Relaxed surfaces of BaPbO3 (Imma)

Miller indices refer to the conventional cell with roughly a = 6.0 Å, b = 8.5 Å, c = 6.1 Å. A slab's termination, or an adsorbate's site, needn't be the most stable one. Unless it was free, the lattice is the bulk crystal's, which may come from another functional.

A (010) slab (12 Ba, 36 O and 12 Pb atoms), relaxed in r2SCAN with the first 28 atoms held:
60
Lattice="6.0457 0 0 0 12.236 0 0 0 28.6052" pbc="T T F"
O 1.511 1.529 12.168
O 4.534 1.529 12.168
O 1.511 7.647 12.168
O 4.534 7.647 12.168
Pb 0 0 12.475
Pb 3.023 3.059 12.475
Pb 0 6.118 12.475
Pb 3.023 9.177 12.475
O 1.511 4.588 12.782
O 4.534 4.588 12.782
O 1.511 10.706 12.782
O 4.534 10.706 12.782
O 0 0.395 14.609
O 3.023 2.664 14.609
Ba 0 3.088 14.609
Ba 3.023 6.089 14.609
O 0 6.513 14.609
O 3.023 8.782 14.609
Ba 0 9.206 14.609
Ba 3.023 12.207 14.609
O 1.511 4.588 16.437
O 4.534 4.588 16.437
O 1.511 10.706 16.437
O 4.534 10.706 16.437
Pb 0 0 16.744
Pb 3.023 3.059 16.744
Pb 0 6.118 16.744
Pb 3.023 9.177 16.744
O 2.4 4.924 7.879
O 3.645 11.042 7.879
Pb 5.898 0.114 8.036
Pb 0.147 6.232 8.036
Pb 2.909 3.024 8.291
Pb 3.137 9.142 8.291
O 4.605 1.861 8.434
O 1.441 7.979 8.434
O 1.467 1.607 8.667
O 4.579 7.725 8.667
Ba 3.018 0.051 10.346
O 0.072 5.757 10.265
Ba 3.027 6.169 10.346
O 5.974 11.875 10.265
O 3.124 3.503 10.385
O 2.922 9.621 10.385
Ba 6.027 3.043 10.466
Ba 0.019 9.161 10.466
O 1.513 1.489 17.003
O 4.533 7.607 17.003
O 4.544 1.492 17.131
O 1.502 7.61 17.131
Ba 0.082 3.014 18.769
O 2.958 3.404 18.821
Ba 3.131 6.068 18.796
Ba 5.964 9.132 18.769
O 3.087 9.522 18.821
Ba 2.915 12.186 18.796
O 5.98 5.689 18.997
O 0.066 11.806 18.997
O 0.525 0.665 19.826
O 5.521 6.783 19.826

A (010) slab (6 Ba, 18 O and 6 Pb atoms), relaxed in r2SCAN with the first 10 atoms held:
30
Lattice="6.0457 0 0 0 6.118 0 0 0 26.7779" pbc="T T F"
Ba 3.023 0.029 12.168
Ba 0 3.03 12.168
O 3.023 3.454 12.168
O 0 5.723 12.168
O 1.511 1.529 13.996
O 4.534 1.529 13.996
Pb 0 0 14.303
Pb 3.023 3.059 14.303
O 1.511 4.588 14.609
O 4.534 4.588 14.609
O 0 0.33 7.923
O 3.023 2.729 7.923
Ba 3.023 0.108 8.137
Ba 0 2.951 8.137
O 1.511 4.588 9.753
O 4.534 4.588 9.753
Pb 3.023 3.071 10.024
Pb 0 6.106 10.024
O 1.511 1.529 10.287
O 4.534 1.529 10.287
O 0 0.303 16.434
O 3.023 2.756 16.434
Ba 3.023 0.001 16.509
Ba 0 3.058 16.509
O 1.511 4.588 18.317
O 4.534 4.588 18.317
Pb 0 0.014 18.57
O 1.511 1.529 18.579
O 4.534 1.529 18.579
Pb 3.023 3.045 18.57

A (101) slab (12 Ba, 36 O and 12 Pb atoms), relaxed in r2SCAN with the first 30 atoms held:
60
Lattice="6.0592 0 0 -0.0911 12.1181 0 0 0 28.7009" pbc="T T F"
O 4.383 4.67 12.2
O 4.338 10.729 12.2
O 4.822 1.661 12.478
Pb 3.079 2.958 12.478
O 1.337 4.255 12.478
Pb 0.027 5.987 12.478
O 4.776 7.72 12.478
Pb 3.034 9.017 12.478
O 1.291 10.314 12.478
Pb -0.019 12.046 12.478
O 1.775 1.245 12.756
O 1.73 7.304 12.756
Ba 0.053 2.954 14.608
O 3.314 3.157 14.628
O 5.888 5.751 14.628
Ba 3.089 5.955 14.648
Ba 0.008 9.013 14.608
O 3.268 9.216 14.628
O 5.843 11.81 14.628
Ba 3.044 12.014 14.648
O 1.413 1.605 16.501
O 1.367 7.664 16.501
O 4.426 1.189 16.778
Pb 3.116 2.922 16.778
O 1.806 4.654 16.778
Pb 0.063 5.951 16.778
O 4.38 7.248 16.778
Pb 3.07 8.981 16.778
O 1.76 10.713 16.778
Pb 0.018 12.01 16.778
Pb 3.151 3.11 8.035
O 1.203 7.916 7.958
O 4.877 1.412 8.069
O 1.748 10.945 8.113
Pb 0.002 6.09 8.233
Pb 2.954 9.017 8.227
Pb -0.085 11.894 8.212
O 1.531 4.675 8.275
O 4.402 7.418 8.352
O 4.639 4.539 8.592
O 4.501 10.416 8.598
O 0.317 0.158 10.315
O 2.898 2.729 10.264
Ba 0.022 3.035 10.316
Ba 3.008 5.997 10.311
O 2.734 8.843 10.348
O 0.252 6.245 10.372
Ba -0.037 8.978 10.384
Ba 3.011 12.11 10.354
O 4.825 4.23 17.025
O 4.769 10.257 17.052
Ba 0.201 2.804 18.71
Ba 3.096 5.8 18.741
Ba -0.008 8.872 18.838
Ba 3.039 12.043 18.784
O 0.294 0.124 18.879
O 2.916 2.854 18.908
O 0.213 6.133 18.896
O 2.836 8.676 19.031
O 3.627 9.571 19.85
